Relaxed structures: I-43m Li3NbO4(100) on Amm2 BaTiO3(100)

1 cell of Li3NbO4(100) on 4 of BaTiO3(100), with [001] along [011]; the film is strained by −3.9% and −4.1% in the plane and +4.4% along its normal. The learned potential PET-MAD placed the film on the substrate, for up to three pairs of terminations. DFT then relaxed up to 6 Å on each side of the interface, with the rest of the substrate held and the rest of the film rigid, and the same atoms of each slab alone.

The interface (20 Ba, 60 Li, 20 Nb, 140 O and 20 Ti atoms), relaxed in r2SCAN+rVV10:
260
Lattice="8.0268 0 0 0.0211 8.0268 0 0 0 53.76" pbc="T T F"
O 2.067 2.065 6.99
O 6.081 2.065 6.99
Ba 0.015 4.011 7.037
Ba 4.028 4.011 7.037
O 2.078 6.078 6.99
O 6.091 6.078 6.99
Ba 0.026 8.024 7.037
Ba 4.039 8.024 7.037
O 2.048 0.068 8.896
O 6.061 0.068 8.896
O 0.071 2.046 8.896
Ti 1.984 1.973 8.882
O 4.084 2.046 8.896
Ti 5.997 1.973 8.882
O 2.058 4.082 8.896
O 6.072 4.082 8.896
Ti 1.995 5.986 8.882
Ti 6.008 5.986 8.882
O 0.081 6.06 8.896
O 4.095 6.06 8.896
Ba 0.006 0.003 10.933
Ba 4.019 0.003 10.933
O 2.067 2.062 10.924
O 6.08 2.062 10.924
Ba 0.017 4.017 10.933
Ba 4.03 4.017 10.933
O 2.077 6.075 10.924
O 6.09 6.075 10.924
O 2.055 0.081 12.894
O 6.069 0.081 12.894
Ti 1.97 1.965 12.894
Ti 5.984 1.965 12.894
O 0.087 2.055 12.894
O 4.1 2.055 12.894
O 2.066 4.095 12.894
O 6.08 4.095 12.894
Ti 1.981 5.979 12.894
Ti 5.994 5.979 12.894
O 0.097 6.069 12.894
O 4.111 6.069 12.894
Ba 0.005 0.005 14.88
Ba 4.019 0.005 14.88
O 2.067 2.062 14.88
O 6.08 2.062 14.88
Ba 0.016 4.019 14.88
Ba 4.029 4.019 14.88
O 2.078 6.075 14.88
O 6.091 6.075 14.88
O 2.055 0.081 16.866
O 6.069 0.081 16.866
Ti 1.97 1.965 16.866
Ti 5.984 1.965 16.866
O 0.087 2.055 16.866
O 4.1 2.055 16.866
O 2.066 4.095 16.866
O 6.08 4.095 16.866
Ti 1.981 5.979 16.866
Ti 5.994 5.979 16.866
O 0.097 6.069 16.866
O 4.111 6.069 16.866
Ba 0.005 0.005 18.852
Ba 4.019 0.005 18.852
O 2.067 2.062 18.852
O 6.08 2.062 18.852
Ba 0.016 4.019 18.852
Ba 4.029 4.019 18.852
O 2.078 6.075 18.852
O 6.091 6.075 18.852
O 2.054 0.099 20.832
O 6.077 0.101 20.843
Ti 1.947 1.962 20.821
Ti 5.975 1.957 20.821
O 0.095 2.064 20.833
O 4.12 2.063 20.843
O 2.066 4.101 20.835
O 6.088 4.103 20.833
Ti 1.961 5.959 20.842
Ti 5.99 5.956 20.821
O 0.104 6.069 20.835
O 4.128 6.067 20.832
O 2.058 2.075 22.811
O 6.106 2.088 22.833
O 2.079 6.078 22.812
O 6.103 6.067 22.811
Ba 4.026 8.02 22.82
Ba 0.02 0.005 22.872
Ba 0.013 4.018 22.924
Ba 4.029 4.034 22.873
Ti 2.042 1.918 24.729
Ti 5.939 1.922 24.73
Ti 5.946 6.054 24.729
O 2.096 0.099 24.77
O 6.064 0.086 24.77
O 4.105 2.051 24.77
O 2.096 4.14 24.785
Ti 1.954 5.953 24.774
O 0.141 6.1 24.786
O 4.126 6.111 24.77
O 0.124 2.047 24.893
O 6.069 4.134 24.894
O 2.056 2.064 26.727
O 6.139 2.122 26.731
O 6.091 6.066 26.727
Li 2.161 0.033 26.751
Li 4.012 2.071 26.85
Li 2.221 4.043 26.797
Li 0.044 6.223 26.798
Li 4.061 6.179 26.751
O 2.082 6.081 26.95
Li 6.105 8.021 26.858
O 0.037 0.127 27.09
Nb 0.163 1.97 27.12
O 8.008 3.986 27.071
O 4.148 4.051 27.089
Nb 5.991 4.172 27.12
O 4.083 0.072 27.185
Nb 1.974 5.973 28.92
Nb 4.217 0.208 29.021
O 0.093 2.079 29.009
O 6.099 4.103 29.009
O 6.061 0.072 29.222
Li 7.996 0.068 29.16
O 4.088 2.051 29.225
Li 4.089 3.985 29.161
Li 0.044 4.051 29.179
O 2.088 4.146 29.158
O 0.147 6.093 29.158
O 2.122 0.011 29.273
Li 2.108 2.208 29.317
O 4.037 6.139 29.274
Li 6.233 6.12 29.316
Li 6.129 2.112 29.454
Li 0.048 2.12 31.084
Li 6.138 4.059 31.081
O 2.132 6.133 31.146
O 4.016 0.006 31.219
Li 2.084 3.988 31.242
Li 8.012 6.091 31.236
Li 6.209 0.033 31.265
O 0.102 0.06 31.303
O 2.061 2.028 31.295
Li 4.049 2.198 31.267
O 4.081 4.119 31.306
O 6.053 6.074 31.294
Nb 1.936 0.182 31.508
O 6.103 2.085 31.458
O 0.063 4.074 31.463
Nb 4.207 5.954 31.51
Nb 5.964 1.945 33.328
Nb 0.19 4.2 33.332
O 2.072 0.051 33.379
O 4.082 6.096 33.382
O 6.081 0.105 33.543
O 4.121 2.063 33.541
O 2.034 4.08 33.537
O 0.073 6.042 33.544
O 0.014 2.131 33.645
Li 2.184 2.1 33.583
Li 3.971 4.045 33.582
O 6.138 4.016 33.648
Li 6.116 6.199 33.584
Li 0.059 7.978 33.584
Li 4.043 0.038 33.734
Li 2.112 6.107 33.732
Li 2.092 0.033 35.464
Li 4.06 6.117 35.465
Li 3.968 2.09 35.618
O 6.147 2.12 35.558
O 8.034 4.026 35.555
Li 2.189 4.052 35.618
Li 0.045 6.194 35.621
Li 6.131 7.978 35.624
O 0.067 0.105 35.664
O 2.03 2.07 35.658
O 4.123 4.074 35.66
O 6.09 6.042 35.663
O 4.06 0.056 35.823
O 2.095 6.089 35.821
Nb 0.189 1.947 35.875
Nb 5.964 4.2 35.871
Nb 4.193 0.186 37.696
O 0.058 2.083 37.746
O 6.096 4.065 37.743
Nb 1.961 5.959 37.693
Li 7.973 0.032 37.947
O 6.037 0.067 37.902
O 4.076 2.028 37.909
Li 2.092 2.185 37.948
Li 4.062 3.965 37.948
O 2.078 4.118 37.907
O 0.118 6.077 37.906
Li 6.208 6.114 37.947
O 2.114 0.002 38.013
O 4.038 6.144 38.01
Li 6.115 2.094 38.096
Li 0.041 4.051 38.098
Li 0.036 2.104 39.83
Li 6.116 4.046 39.828
O 4.01 0.012 39.92
O 2.145 6.133 39.922
Li 6.192 0.038 39.983
O 0.099 0.061 40.024
O 2.066 2.028 40.027
Li 4.048 2.181 39.985
Li 2.107 3.965 39.989
O 4.091 4.119 40.029
O 6.054 6.083 40.023
Li 7.992 6.103 39.982
Nb 1.94 0.187 40.235
O 6.098 2.076 40.186
O 0.057 4.07 40.188
Nb 4.213 5.961 40.239
O 2.072 0.051 42.107
Nb 5.964 1.945 42.057
Nb 0.19 4.2 42.06
O 4.082 6.096 42.111
O 6.076 0.101 42.262
Li 2.179 2.097 42.313
O 4.118 2.065 42.262
Li 3.975 4.047 42.312
O 2.037 4.079 42.26
O 0.077 6.044 42.264
Li 6.122 6.192 42.315
Li 0.054 7.981 42.313
Li 4.05 0.042 42.444
O 0.011 2.124 42.365
O 6.143 4.021 42.365
Li 2.105 6.102 42.44
Li 2.095 0.032 44.16
Li 4.06 6.109 44.155
Li 3.967 2.101 44.311
O 6.14 2.122 44.279
O 0.016 4.021 44.277
Li 2.192 4.04 44.311
Li 0.045 6.193 44.313
Li 6.134 7.974 44.314
O 0.065 0.094 44.38
O 2.04 2.063 44.377
O 4.117 4.08 44.379
O 6.092 6.049 44.38
O 4.087 0.073 44.524
O 2.071 6.068 44.524
Nb 0.197 1.937 44.596
Nb 5.96 4.206 44.598
Nb 4.162 0.144 46.389
Nb 1.998 5.994 46.389
O 0.063 2.07 46.45
O 6.093 4.073 46.452
O 6 0.042 46.74
Li 7.994 0.03 46.71
O 4.065 1.981 46.748
Li 6.097 2.076 46.749
Li 2.108 2.165 46.712
Li 4.056 3.977 46.721
O 2.095 4.157 46.743
O 0.162 6.096 46.745
Li 6.199 6.112 46.717
Li 0.064 4.062 46.755
O 3.995 6.176 46.789
O 2.181 7.994 46.776

The strained slab of I-43m Li3NbO4(100) alone (60 Li, 20 Nb and 80 O atoms), relaxed in r2SCAN+rVV10:
160
Lattice="8.0268 0 0 0.0211 8.0268 0 0 0 33.6" pbc="T T F"
O 0.044 0.15 6.824
Li 2.076 0.055 6.794
O 1.986 2.087 6.827
Li 3.982 2.101 6.844
O 6.186 2.172 6.766
Li 2.175 4.047 6.844
O 7.995 3.976 6.766
O 4.168 4.062 6.825
O 6.111 5.999 6.824
Li 4.079 6.094 6.793
Li 0.045 6.182 6.843
Li 6.13 7.993 6.84
O 4.071 0.062 7.115
O 2.084 6.086 7.116
Nb 0.15 1.985 7.184
Nb 6.004 4.163 7.184
Nb 4.199 0.189 8.968
O 0.071 2.064 9.049
O 6.083 4.085 9.049
Nb 1.956 5.959 8.969
O 6.043 0.069 9.196
O 4.083 2.034 9.196
O 2.072 4.114 9.197
O 0.112 6.08 9.196
O 2.117 0.014 9.293
Li 7.974 0.036 9.263
Li 2.101 2.184 9.261
Li 4.054 3.966 9.264
O 4.038 6.136 9.294
Li 6.208 6.113 9.264
Li 6.107 2.092 9.418
Li 0.048 4.057 9.417
Li 0.043 2.096 11.134
Li 6.112 4.056 11.133
O 4.018 0.011 11.212
O 2.136 6.139 11.212
Li 6.187 0.039 11.265
O 0.101 0.07 11.315
O 2.067 2.03 11.316
Li 4.053 2.178 11.265
Li 2.1 3.973 11.27
O 4.088 4.121 11.318
O 6.052 6.081 11.316
Li 7.995 6.111 11.267
Nb 1.946 0.185 11.525
O 6.097 2.082 11.473
O 0.055 4.069 11.476
Nb 4.207 5.966 11.528
Nb 5.964 1.948 13.345
Nb 0.19 4.203 13.348
O 2.072 0.054 13.395
O 4.082 6.099 13.399
O 6.081 0.107 13.559
Li 2.184 2.103 13.599
O 4.121 2.066 13.558
Li 3.97 4.048 13.599
O 2.034 4.083 13.554
O 0.073 6.045 13.561
Li 6.115 6.201 13.6
Li 0.059 7.981 13.6
O 0.014 2.134 13.662
O 6.138 4.019 13.665
Li 2.112 6.11 13.748
Li 4.043 0.041 13.75
Li 2.092 0.036 15.48
Li 4.06 6.12 15.482
Li 3.968 2.092 15.634
O 6.147 2.122 15.574
O 8.034 4.029 15.572
Li 2.189 4.055 15.635
Li 0.045 6.197 15.637
Li 6.131 7.981 15.641
O 0.067 0.108 15.681
O 2.03 2.072 15.675
O 4.123 4.077 15.676
O 6.09 6.045 15.679
O 4.059 0.059 15.84
O 2.095 6.092 15.838
Nb 0.188 1.95 15.891
Nb 5.964 4.203 15.887
Nb 4.192 0.189 17.713
Nb 1.961 5.962 17.709
O 0.058 2.086 17.763
O 6.096 4.068 17.759
O 6.036 0.07 17.918
O 4.076 2.031 17.925
O 2.078 4.121 17.924
O 0.118 6.08 17.922
O 2.114 0.005 18.029
Li 7.973 0.035 17.963
Li 2.092 2.188 17.964
Li 4.062 3.968 17.965
O 4.038 6.147 18.026
Li 6.208 6.117 17.963
Li 6.115 2.096 18.113
Li 0.041 4.054 18.114
Li 0.036 2.107 19.846
Li 6.116 4.049 19.844
O 4.01 0.015 19.936
O 2.144 6.136 19.939
Li 6.192 0.041 19.999
O 0.099 0.064 20.04
O 2.066 2.031 20.044
Li 4.048 2.184 20.001
Li 2.107 3.968 20.005
O 4.091 4.122 20.045
O 6.054 6.086 20.039
Li 7.992 6.106 19.999
O 6.098 2.079 20.202
O 0.057 4.073 20.204
Nb 1.94 0.19 20.252
Nb 4.212 5.964 20.256
O 2.072 0.054 22.124
Nb 5.964 1.948 22.074
Nb 0.19 4.203 22.077
O 4.082 6.099 22.127
O 6.076 0.104 22.279
Li 2.179 2.1 22.329
O 4.118 2.068 22.278
Li 3.975 4.05 22.328
O 2.036 4.082 22.276
O 0.077 6.047 22.28
Li 6.122 6.195 22.331
Li 0.054 7.984 22.329
O 0.01 2.127 22.381
O 6.143 4.024 22.381
Li 4.05 0.045 22.461
Li 2.105 6.105 22.456
Li 2.094 0.034 24.177
Li 4.06 6.112 24.171
Li 3.967 2.104 24.328
O 6.14 2.125 24.295
O 0.016 4.024 24.293
Li 2.191 4.043 24.327
Li 0.045 6.196 24.329
Li 6.134 7.977 24.331
O 0.065 0.097 24.396
O 2.04 2.066 24.393
O 4.117 4.083 24.395
O 6.092 6.052 24.396
O 4.087 0.076 24.541
O 2.071 6.071 24.541
Nb 0.197 1.94 24.613
Nb 5.96 4.209 24.614
Nb 4.162 0.147 26.406
Nb 1.998 5.997 26.405
O 0.063 2.073 26.467
O 6.093 4.076 26.469
Li 7.993 0.033 26.727
Li 2.108 2.168 26.729
Li 4.056 3.98 26.738
Li 6.199 6.115 26.733
O 6 0.045 26.757
O 4.065 1.984 26.765
Li 6.097 2.079 26.765
Li 0.063 4.065 26.772
O 2.095 4.159 26.76
O 0.162 6.099 26.761
O 3.995 6.179 26.805
O 2.181 7.997 26.792

The interface (20 Ba, 60 Li, 20 Nb, 140 O and 20 Ti atoms), relaxed in r2SCAN+rVV10:
260
Lattice="8.0268 0 0 0.0211 8.0268 0 0 0 53.76" pbc="T T F"
O 2.101 0.146 6.755
O 6.114 0.146 6.755
O 0.157 2.097 6.753
O 4.17 2.097 6.753
O 2.112 4.159 6.755
O 6.125 4.159 6.755
O 0.167 6.111 6.753
O 4.181 6.111 6.753
Ti 1.956 1.95 6.874
Ti 5.97 1.95 6.874
Ti 1.967 5.963 6.874
Ti 5.98 5.963 6.874
Ba 0.008 0.006 8.671
Ba 4.022 0.006 8.671
Ba 0.019 4.019 8.671
Ba 4.032 4.019 8.671
O 2.075 2.068 8.753
O 6.088 2.068 8.753
O 2.085 6.081 8.753
O 6.099 6.081 8.753
O 2.066 0.1 10.74
O 6.08 0.1 10.74
O 0.108 2.064 10.739
O 4.121 2.064 10.739
O 2.077 4.114 10.74
O 6.09 4.114 10.74
O 0.118 6.078 10.739
O 4.132 6.078 10.739
Ti 1.951 1.947 10.756
Ti 5.965 1.947 10.756
Ti 1.962 5.961 10.756
Ti 5.975 5.961 10.756
Ba 0.005 0.005 12.721
Ba 4.019 0.005 12.721
O 2.067 2.062 12.721
O 6.08 2.062 12.721
Ba 0.016 4.019 12.721
Ba 4.029 4.019 12.721
O 2.078 6.075 12.721
O 6.091 6.075 12.721
O 2.055 0.081 14.706
O 6.069 0.081 14.706
Ti 1.97 1.965 14.706
Ti 5.984 1.965 14.706
O 0.087 2.055 14.706
O 4.1 2.055 14.706
O 2.066 4.095 14.706
O 6.08 4.095 14.706
Ti 1.981 5.979 14.706
Ti 5.994 5.979 14.706
O 0.097 6.069 14.706
O 4.111 6.069 14.706
Ba 0.005 0.005 16.692
Ba 4.019 0.005 16.692
O 2.067 2.062 16.692
O 6.08 2.062 16.692
Ba 0.016 4.019 16.692
Ba 4.029 4.019 16.692
O 2.078 6.075 16.692
O 6.091 6.075 16.692
O 2.055 0.081 18.678
O 6.069 0.081 18.678
Ti 1.97 1.965 18.678
Ti 5.984 1.965 18.678
O 0.087 2.055 18.678
O 4.1 2.055 18.678
O 2.066 4.095 18.678
O 6.08 4.095 18.678
Ti 1.981 5.979 18.678
Ti 5.994 5.979 18.678
O 0.097 6.069 18.678
O 4.111 6.069 18.678
O 6.084 2.063 20.643
Ba 8.025 4.039 20.643
O 2.079 6.072 20.645
O 6.09 6.076 20.634
Ba 4.063 8.014 20.645
O 2.055 2.062 20.698
Ba 4.05 4.041 20.654
Ba 8.036 8.018 20.657
Ti 1.987 1.997 22.582
O 6.08 4.08 22.638
O 0.086 6.055 22.641
O 2.043 0.108 22.681
O 6.069 0.082 22.663
Ti 5.996 1.996 22.705
O 0.108 2.064 22.706
O 4.058 2.063 22.688
O 2.061 4.05 22.71
Ti 1.982 5.976 22.703
Ti 6.019 5.977 22.702
O 4.104 6.052 22.655
Ba 4.016 0.013 24.466
Ba -0.001 0.012 24.63
O 6.075 2.099 24.555
Ba 0.017 4.028 24.604
Ba 4.045 4.042 24.645
O 6.12 6.034 24.575
O 2.046 6.083 24.553
O 2.063 2.036 24.888
Li 6.051 2.045 26.569
Li 6.089 6.048 26.596
Li 2.065 6.079 26.57
O 4.061 1.857 26.94
O 0.09 2.018 26.934
Nb 1.997 2.097 26.923
O 2.098 4.008 26.929
O 2.238 0.044 26.955
O 5.969 0.03 27.004
O 4.085 6.166 27.002
O 6.065 4.049 27.323
O 0.069 6.071 27.325
Li 0.126 3.997 27.48
Li 7.744 0.258 27.552
Li 3.847 4.396 27.557
Nb 4.191 7.965 27.56
O 2.075 2.032 28.956
Nb 5.96 3.905 29.176
Nb 0.214 6.179 29.179
O 0.03 0.013 29.413
O 4.094 0.012 29.407
Li 0.156 1.977 29.415
Li 2.135 3.948 29.416
O 0.022 4.09 29.438
O 4.099 4.073 29.414
O 6.067 2.088 29.473
O 2.03 6.065 29.472
Li 2.044 0.167 29.559
Li 6.108 0.179 29.634
Li 3.94 2.059 29.568
Li 3.94 6.024 29.634
O 6.157 5.986 29.578
Li 4.037 0.066 31.399
Li 2.09 2.014 31.427
O 6.162 4.084 31.439
O 0.033 5.978 31.438
Li 0.045 0.146 31.495
Li 6.111 1.949 31.492
O 0.088 2.083 31.522
O 2.028 4.019 31.52
Li 3.965 4.057 31.493
Li 2.171 6.021 31.488
O 4.13 6.041 31.588
O 6.11 8.014 31.588
O 2.072 0.049 31.715
O 4.053 2.033 31.717
Nb 0.186 3.926 31.77
Nb 5.981 6.164 31.761
Nb 4.208 2.15 33.588
O 0.073 4.046 33.638
O 6.111 6.028 33.635
Nb 1.976 7.922 33.585
O 0.112 0.013 33.797
Li 6.202 0.05 33.839
O 6.052 2.03 33.794
Li 7.989 1.995 33.838
O 4.091 3.991 33.8
Li 2.107 4.148 33.84
Li 4.077 5.928 33.84
O 2.093 6.081 33.799
O 4.032 0.081 33.901
O 2.129 1.965 33.905
Li 6.13 4.057 33.988
Li 0.056 6.014 33.99
Li 0.052 4.067 35.721
Li 6.132 6.009 35.72
O 2.139 0.069 35.814
O 4.025 1.976 35.812
O 6.048 0.019 35.915
Li 7.986 0.039 35.874
O 0.114 2.024 35.916
Li 6.207 2.002 35.875
O 2.081 3.991 35.919
Li 4.063 4.144 35.877
Li 2.122 5.928 35.881
O 4.106 6.082 35.921
Nb 1.955 2.15 36.127
O 6.113 4.039 36.078
O 0.072 6.033 36.08
Nb 4.228 7.924 36.131
Nb 5.979 3.909 37.949
O 4.076 0.032 38.003
O 2.087 2.015 37.999
Nb 0.205 6.163 37.952
Li 6.11 0.135 38.204
Li 0.053 1.915 38.204
O 6.096 2.068 38.163
O 4.136 4.027 38.162
Li 2.2 4.064 38.203
O 2.049 6.044 38.158
Li 3.986 6.008 38.203
O 0.088 8.005 38.165
O 0.029 4.094 38.266
O 6.153 5.979 38.269
Li 2.106 0.043 38.352
Li 4.059 2.001 38.354
Li 4.054 0.054 40.086
Li 2.108 1.996 40.084
Li 0.039 0.131 40.241
Li 6.125 1.915 40.245
Li 3.983 4.053 40.239
O 6.163 4.083 40.178
O 0.022 5.989 40.176
Li 2.205 6.015 40.239
O 0.082 2.069 40.285
O 2.045 4.033 40.279
O 4.138 6.037 40.28
O 6.105 8.005 40.283
O 2.089 0.026 40.442
O 4.075 2.02 40.444
Nb 0.204 3.91 40.495
Nb 5.979 6.163 40.492
Nb 4.208 2.15 42.317
Nb 1.976 7.922 42.313
O 0.073 4.046 42.367
O 6.111 6.028 42.364
O 0.109 0.015 42.518
O 6.054 2.029 42.516
O 4.095 3.994 42.52
O 2.088 6.078 42.519
Li 6.197 0.047 42.569
O 4.029 0.074 42.621
O 2.134 1.971 42.621
Li 7.993 1.997 42.568
Li 2.113 4.141 42.571
Li 4.072 5.931 42.569
Li 6.123 4.052 42.696
Li 0.062 6.019 42.701
Li 0.051 4.059 44.411
Li 6.134 6.008 44.417
O 2.131 0.072 44.535
O 4.034 1.971 44.533
O 6.058 0.013 44.633
Li 7.985 0.051 44.567
O 0.108 2.03 44.635
Li 6.21 1.989 44.567
O 2.083 3.998 44.636
Li 4.063 4.143 44.569
Li 2.125 5.924 44.571
O 4.104 6.071 44.636
O 6.089 4.018 44.78
O 0.099 6.049 44.781
Nb 1.951 2.156 44.854
Nb 4.236 7.913 44.852
Nb 6.016 3.944 46.645
Nb 0.174 6.121 46.646
O 4.081 0.02 46.706
O 2.084 2.023 46.709
Li 2.089 0.026 47.005
Li 6.126 0.114 46.968
Li 0.047 1.927 46.977
Li 4.082 2.012 47.011
O 6.113 2.106 47
O 4.18 4.046 47.001
Li 2.19 4.062 46.973
O 8.013 4.126 47.045
O 6.199 5.944 47.032
O 2.012 6.019 46.997
Li 4.006 6.007 46.966
O 0.078 7.958 47.005
